Relaxed crystal structures

LiBi2 (I4/mmm), relaxed in r2SCAN:
{"group": "I4/mmm", "cell": {"a": 3.516, "c": 12.886}, "sites": [["Li", "2a", 0, 0, 0], ["Bi", "4e", 0, 0, 0.3719]]}

Bi2Te (P-3m1), relaxed in PBEsol:
{"group": "P-3m1", "cell": {"a": 4.459, "c": 17.714}, "sites": [["Te", "1a", 0, 0, 0], ["Bi", "2d", "1/3", "2/3", 0.1105], ["Te", "2d", "2/3", "1/3", 0.2063], ["Bi", "2c", 0, 0, 0.3393], ["Bi", "2d", "1/3", "2/3", 0.4327]]}

Bi2Po (P-3m1), relaxed in r2SCAN:
{"group": "P-3m1", "cell": {"a": 4.536, "c": 18.857}, "sites": [["Po", "1a", 0, 0, 0], ["Bi", "2d", "1/3", "2/3", 0.1099], ["Po", "2d", "2/3", "1/3", 0.2041], ["Bi", "2c", 0, 0, 0.3462], ["Bi", "2d", "1/3", "2/3", 0.4317]]}

BaBi2 (Fd-3m), relaxed in r2SCAN:
{"group": "Fd-3m", "origin": 2, "cell": {"a": 9.58}, "sites": [["Ba", "8b", 0.375, 0.375, 0.375], ["Bi", "16c", 0, 0, 0]]}

LiBi2 (P4/mmm), relaxed in r2SCAN:
{"group": "P4/mmm", "cell": {"a": 4.879, "c": 3.444}, "sites": [["Li", "1a", 0, 0, 0], ["Bi", "2e", 0, 0.5, 0.5]]}

Bi2Sb (P-3m1), relaxed in r2SCAN:
{"group": "P-3m1", "cell": {"a": 4.519, "c": 5.57}, "sites": [["Sb", "1a", 0, 0, 0], ["Bi", "2d", "1/3", "2/3", 0.3244]]}
